Relaxed structures from a DFT study of interstitial H near the interface of HfO2 on Si(001)

They can include metastable forms and reference structures, such as a clean host or a free molecule. Learned potentials proposed many of the starting structures, and made any amorphous part.

A periodic cell (H5Hf39O90Si104, charge -1), relaxed in r2SCAN:
238
Lattice="10.8885 0 0 0 10.8885 0 -0.3885 -0.5417 31.6355" pbc="T T T"
O 6.662 9.756 0.002
O 1.42 9.45 0.137
O 1.24 4.221 0.269
Si 7.72 8.488 0.384
Si 0.198 10.52 0.381
Si 5.554 0.01 0.499
Si 2.428 3.112 0.527
Si 0.006 5.245 0.622
Si 5.895 5.015 0.736
Si 2.486 8.32 0.666
Si 7.547 3.249 0.776
Si 1.259 1.371 1.672
Si 9.408 9.526 1.73
Si 4.033 9.616 1.841
Si 4.031 4.134 1.91
Si 1.206 6.824 1.916
Si 6.751 6.873 1.876
Si 6.676 1.445 1.966
Si 9.372 4.11 1.97
Si 8.12 0.037 3.172
Si 2.614 0.08 3.158
Si 10.784 2.667 3.168
Si 2.64 5.5 3.237
Si 5.341 8.206 3.214
Si 10.713 8.2 3.212
Si 5.278 2.738 3.325
Si 8.102 5.561 3.306
Si 1.258 4.082 4.534
Si 1.232 9.584 4.524
Si 6.728 9.571 4.544
Si 3.925 1.375 4.636
Si 9.439 1.367 4.588
Si 6.685 4.149 4.598
Si 3.967 6.868 4.602
Si 9.445 6.871 4.669
Si 5.342 0.013 5.928
Si 8.057 2.751 5.924
Si 10.812 5.453 5.938
Si 2.579 8.22 5.924
Si 10.779 0.016 5.95
Si 2.582 2.756 5.965
Si 5.317 5.492 5.965
Si 8.047 8.227 5.965
Si 1.229 1.389 7.313
Si 6.689 1.387 7.301
Si 3.956 4.116 7.326
Si 9.423 4.107 7.286
Si 1.256 6.829 7.316
Si 6.687 6.856 7.31
Si 3.965 9.552 7.287
Si 9.41 9.562 7.333
Si 2.607 0.026 8.642
Si 8.06 5.477 8.632
Si 8.038 0.027 8.69
Si 5.323 2.74 8.674
Si 10.762 2.751 8.666
Si 2.603 5.47 8.702
Si 5.304 8.189 8.665
Si 10.759 8.178 8.68
Si 3.936 1.373 10.032
Si 9.409 1.402 10.031
Si 6.705 4.129 9.997
Si 9.396 6.805 10.043
Si 1.26 9.548 10.007
Si 6.646 9.544 10.041
Si 1.227 4.093 10.056
Si 3.981 6.824 10.056
Si -0.089 0.039 11.356
Si 5.27 0.012 11.406
Si 2.587 2.722 11.422
Si 8.059 2.792 11.367
Si 5.344 5.438 11.4
Si -0.13 5.451 11.425
Si 7.978 8.132 11.383
Si 2.603 8.19 11.386
Si 9.387 9.542 12.6
Si 6.624 1.473 12.656
Si 1.28 6.804 12.747
Si 1.234 1.365 12.819
Si 3.98 4.076 12.762
Si 9.4 4.101 12.817
Si 6.653 6.768 12.835
Si 3.919 9.525 12.808
Si 8.019 0.079 13.838
Si -0.169 8.188 13.959
Si 2.676 5.446 14.135
Si 2.575 -0.003 14.216
Si 5.317 2.736 14.173
Si -0.093 2.766 14.193
Si 8.023 5.403 14.233
Si 5.234 8.114 14.173
Si 6.707 9.617 15.173
Si 9.271 1.361 15.324
Si 9.507 6.805 15.41
Si 1.155 9.425 15.44
Si 4.005 1.324 15.585
Si 1.347 4.113 15.555
Si 6.63 4.066 15.665
Si 3.928 6.766 15.689
Si 8.135 8.36 16.447
Si 10.374 -0.254 16.556
Si 0.327 5.868 16.749
Si 5.588 -0.003 16.787
Si 7.719 2.319 16.831
Si 1.991 7.645 16.751
Si 2.945 2.955 16.929
Si 5.143 5.24 17.15
O 9.212 9.516 17.192
O 6.687 1.113 17.336
O 7.011 7.676 17.357
O 4.032 4.052 17.554
O 10.637 0.451 18.025
H 8.439 2.832 18.018
H 2.255 8.291 18.046
O 5.041 9.905 18.004
O 10.625 5.26 18.119
O 2.443 2.223 18.307
O 5.71 5.828 18.582
Hf 5.973 7.958 19.078
H 1.972 6.37 19.326
Hf 9.276 10.218 19.277
O 7.723 9.001 19.441
Hf 1.048 1.383 19.513
O 1.677 10.264 19.548
O 3.927 7.859 19.553
O 6.01 3.222 19.743
Hf 3.656 9.9 19.703
O 8.523 6.172 19.834
O 8.105 0.854 19.906
O -0.242 2.844 19.884
Hf 10.085 4.857 19.968
O 4.532 0.924 20.092
O 10.152 8.707 20.224
Hf 4.129 3.015 20.306
O 2.531 4.248 20.528
Hf 6.795 4.942 20.466
O 5.447 9.503 20.643
O 8.506 3.767 20.677
O 10.494 0.353 20.773
Hf 6.379 0.456 20.927
Hf 3.055 6.349 20.912
O 6.499 7.177 20.916
O 2.183 1.795 21.136
O 4.791 4.98 21.128
Hf 8.461 7.825 21.162
Hf 9.179 1.977 21.386
O 0.427 5.244 21.491
Hf 0.855 9.52 21.469
O 1.449 7.613 21.646
O 2.94 10.015 21.649
O 7.594 9.845 21.881
O 7.238 1.848 22.183
O 4.144 7.463 22.25
O 4.365 2.636 22.339
Hf 1.595 3.661 22.27
O 9.116 6.23 22.363
O 6.878 4.811 22.535
O -0.268 2.761 22.601
Hf 5.559 8.636 22.604
O 10.043 8.628 22.734
O 5.347 0.088 22.802
Hf 3.327 0.754 22.795
O 2.978 5.213 22.907
Hf 0.128 6.683 22.995
O 9.23 0.671 23.292
Hf 4.991 4.449 23.27
O 7.441 7.928 23.302
O 0.922 10.429 23.328
O 2.036 2.104 23.646
Hf 8.605 9.694 23.686
O 0.796 4.946 24.025
Hf 7.793 5.968 23.982
Hf 0.186 1.358 24.084
Hf 6.698 1.492 24.112
O 5.651 6.015 24.434
O 1.57 7.593 24.36
O 3.183 10.401 24.44
O 6.168 3.291 24.69
O 5.071 8.576 24.676
O 9.883 6.621 24.813
Hf 2.582 5.849 24.904
O 6.803 -0.346 24.991
O 3.681 4.125 25.083
O 8.547 4.426 25.12
O 4.778 1.335 25.201
Hf 1.55 9.452 25.237
O 0.237 2.782 25.512
O 8.188 1.641 25.597
O 8.995 9.509 25.625
Hf 10.473 4.706 25.732
O 0.69 0.315 25.804
Hf 4.747 10.265 25.758
O 7.573 6.923 25.881
Hf 5.606 7.204 26.131
Hf 4.398 2.896 26.45
O 3.595 6.737 26.445
O 1.358 5.526 26.487
Hf 7.628 3.37 26.648
Hf 9.346 7.661 26.569
O 3.036 9.324 26.705
O 0.309 8.567 26.796
Hf 7.86 -0.101 26.923
O 5.772 4.385 26.89
O 6.127 9.146 27.025
Hf 0.366 1.774 27.328
O 2.453 2.69 27.329
O 9.642 3.316 27.285
O 6.577 1.733 27.407
O 9.839 5.897 27.477
O 4.288 0.404 27.787
O 9.683 0.439 27.753
Hf 2.158 6.591 28.049
O 6.007 6.825 28.2
O 8.755 8.813 28.165
O 1.311 0.165 28.5
Hf -0.244 9.714 28.632
Hf 2.993 9.846 28.614
O 7.707 4.258 28.667
O 4.655 3.01 28.76
O 3.546 5.34 28.757
O 6.975 -0.242 28.929
Hf 5.759 4.941 28.874
Hf 9.95 4.521 28.98
O 1.62 8.382 28.977
Hf 5.513 1.167 29.107
O 0.417 2.911 29.061
Hf 2.409 3.606 29.124
O 1.056 5.303 29.124
Hf 6.48 8.622 29.121
O 4.526 8.862 29.391
O 7.554 7.482 30.49
O 10.167 10.198 30.505
O 2.713 2.414 30.698
O 4.749 0.343 30.818
O 5.383 4.883 30.817
O 9.725 5.061 30.892
H 7.408 2.335 30.961
H 2.737 7.083 31.15

A periodic cell (H5Hf39O90Si104, charge -1), relaxed in r2SCAN:
238
Lattice="10.8885 0 0 0 10.8885 0 -0.3885 -0.5417 31.6355" pbc="T T T"
O 1.343 9.349 0.152
O 1.202 4.148 0.269
Si 7.649 8.383 0.375
Si 0.17 10.476 0.392
Si 5.377 10.718 0.426
Si 2.415 3.071 0.535
Si 10.878 5.189 0.646
Si 7.46 3.176 0.732
Si 5.842 4.97 0.717
Si 2.406 8.22 0.681
Si 1.245 1.311 1.67
Si 9.338 9.474 1.688
Si 6.551 1.337 1.844
Si 9.316 4.025 1.922
Si 3.987 4.102 1.92
Si 6.707 6.794 1.888
Si 3.942 9.502 1.872
Si 1.152 6.747 1.961
Si 8.028 -0.022 3.108
Si 10.738 2.601 3.139
Si 2.562 0.014 3.17
Si 5.294 8.123 3.222
Si 10.64 8.15 3.197
Si 5.23 2.657 3.281
Si 2.599 5.441 3.264
Si 8.062 5.47 3.291
Si 9.369 1.301 4.538
Si 1.203 4.015 4.524
Si 1.169 9.521 4.517
Si 6.677 9.513 4.524
Si 3.885 1.314 4.625
Si 6.639 4.062 4.573
Si 3.923 6.803 4.618
Si 9.394 6.802 4.652
Si 5.301 -0.045 5.917
Si 10.711 -0.038 5.923
Si 2.535 2.695 5.95
Si 8.018 2.686 5.904
Si 10.77 5.396 5.926
Si 2.53 8.166 5.918
Si 7.997 8.166 5.944
Si 5.28 5.415 5.952
Si 1.174 1.332 7.288
Si 6.652 1.328 7.286
Si 9.379 4.049 7.266
Si 3.91 4.053 7.313
Si 1.215 6.771 7.306
Si 6.643 6.793 7.292
Si 3.92 9.498 7.275
Si 9.362 9.503 7.313
Si 2.559 -0.023 8.618
Si 10.724 2.703 8.648
Si 8.023 5.423 8.614
Si 5.261 8.13 8.649
Si 8 -0.027 8.675
Si 5.287 2.683 8.655
Si 2.569 5.419 8.69
Si 10.721 8.128 8.658
Si 3.896 1.321 10.007
Si 9.373 1.352 10.014
Si 1.192 4.044 10.04
Si 6.66 4.082 9.977
Si 9.367 6.753 10.019
Si 1.223 9.498 9.987
Si 6.609 9.489 10.022
Si 3.943 6.775 10.051
Si -0.119 -0.008 11.335
Si 8.024 2.752 11.342
Si 5.231 -0.039 11.382
Si 2.565 2.681 11.397
Si 5.3 5.38 11.394
Si 10.74 5.421 11.406
Si 2.557 8.144 11.376
Si 7.953 8.08 11.357
Si 6.585 1.431 12.625
Si 9.361 9.49 12.579
Si 1.206 1.331 12.782
Si 3.905 4.057 12.764
Si 9.381 4.061 12.778
Si 1.275 6.744 12.752
Si 6.63 6.72 12.807
Si 3.887 9.478 12.794
Si 7.977 0.026 13.802
Si 10.705 8.143 13.941
Si -0.129 2.718 14.143
Si 5.277 2.708 14.13
Si 5.206 8.052 14.146
Si 2.555 -0.019 14.193
Si 2.522 5.294 14.187
Si 8.021 5.371 14.202
Si 6.676 9.568 15.141
Si 9.243 1.302 15.266
Si 9.5 6.767 15.411
Si 1.132 9.417 15.415
Si 3.992 1.307 15.571
Si 6.622 4.022 15.605
Si 3.905 6.661 15.602
Si 1.071 3.847 15.888
Si 8.128 8.34 16.417
Si 10.333 10.6 16.538
Si 2.011 7.619 16.639
Si 5.572 -0.026 16.741
Si 7.707 2.275 16.769
Si 0.352 5.897 16.772
H 0.257 3.01 16.966
Si 2.979 2.953 16.956
Si 5.176 5.215 17.103
O 9.183 9.487 17.194
O 6.656 1.095 17.323
O 7.005 7.661 17.339
O 4.11 4.012 17.623
O 10.598 0.412 18.014
H 8.409 2.812 17.961
H 2.194 8.087 18.032
O 5.016 9.9 17.976
O -0.013 5.611 18.328
O 2.536 2.301 18.412
O 5.764 5.78 18.536
Hf 5.977 8.007 19.026
Hf 9.232 10.241 19.29
Hf 0.988 1.433 19.412
O 7.71 9.002 19.418
O 1.679 10.326 19.538
O 3.905 7.892 19.579
Hf 3.675 10.003 19.701
O 10.596 2.881 19.81
O 8.094 0.907 19.883
O 8.557 6.171 19.865
O 4.343 1.047 20.007
O 5.971 3.018 20.027
Hf 10.114 4.895 19.989
Hf 3.937 3.157 20.153
O 10.11 8.761 20.301
Hf 6.816 4.965 20.428
O 2.478 4.555 20.476
O 8.496 3.788 20.643
O 5.479 9.718 20.636
O 10.492 0.402 20.764
Hf 6.263 0.877 20.791
O 6.505 7.151 20.754
O 4.809 5.074 21.04
O 2.061 1.957 21.072
Hf 3.325 6.618 21.122
Hf 8.376 7.858 21.162
Hf 9.215 2.03 21.369
Hf 0.856 9.605 21.463
O 0.36 5.293 21.56
O 1.511 7.665 21.574
O 2.946 10.067 21.638
O 7.594 9.938 21.902
O 7.317 1.957 22.185
O 4.028 2.897 22.225
Hf 1.672 3.804 22.267
O 4.404 7.665 22.331
O 9.141 6.359 22.416
O 6.896 4.957 22.486
O -0.226 2.84 22.568
O 5.251 0.484 22.663
Hf 3.205 0.89 22.71
Hf 5.684 9.109 22.746
O 10.171 8.751 22.845
O 3.031 5.44 22.927
Hf 0.164 6.785 22.997
Hf 5.01 4.535 23.199
O 7.411 7.977 23.239
O 1.064 -0.246 23.267
O 9.225 0.778 23.399
O 2.045 2.259 23.683
Hf 8.614 9.771 23.711
Hf 7.831 6.02 24.006
Hf 0.212 1.489 24.083
Hf 6.781 1.5 24.086
O 0.866 5.057 24.066
O 1.641 7.742 24.344
O 5.983 3.258 24.392
O 3.307 -0.24 24.481
O 5.723 6 24.508
O 6.666 10.368 24.459
O 9.936 6.671 24.838
O 4.963 8.593 24.751
Hf 2.618 6 24.94
O 3.661 4.249 25.086
O 8.546 4.433 25.209
Hf 1.667 9.598 25.247
O 0.251 2.872 25.539
O 5.13 1.353 25.595
O 8.867 9.63 25.703
O 0.734 0.414 25.798
O 7.998 1.529 25.762
Hf 10.518 4.817 25.761
O 7.651 7.055 25.837
Hf 4.796 10.287 25.878
Hf 5.673 7.261 26.091
Hf 4.381 3.008 26.401
O 1.412 5.667 26.546
O 3.661 6.836 26.49
Hf 9.412 7.785 26.563
O 0.351 8.722 26.727
Hf 7.8 3.3 26.839
O 3.062 9.496 26.777
O 5.94 4.2 26.892
O 6.232 9.206 27.05
Hf 8.011 -0.122 27.301
O 2.51 2.705 27.343
Hf 0.482 1.838 27.356
O 9.775 3.392 27.356
O 9.895 6.005 27.51
O 4.501 0.335 27.934
O 9.823 0.506 27.861
O 7.103 1.714 28.017
Hf 2.332 6.673 28.112
O 6.117 6.741 28.111
O 8.899 8.908 28.212
O 1.44 0.23 28.549
O 7.829 4.338 28.74
O 3.676 5.299 28.685
Hf -0.065 9.73 28.678
O 4.736 2.963 28.765
Hf 3.129 9.937 28.787
Hf 5.859 4.898 28.877
Hf 10.089 4.636 29.016
O 1.648 8.469 28.992
O 0.531 2.985 29.092
O 6.945 -0.431 29.184
Hf 2.507 3.629 29.156
O 1.201 5.376 29.183
Hf 6.375 8.491 29.171
Hf 5.639 1.175 29.273
O 4.394 8.466 29.253
O 7.498 7.362 30.483
O 10.218 10.238 30.512
O 4.45 -0.01 30.655
O 2.784 2.432 30.735
O 5.374 4.865 30.797
H 7.28 2.294 30.888
O 9.777 5.12 30.915
H 2.671 6.998 31.163
O 6.104 9.027 31.578
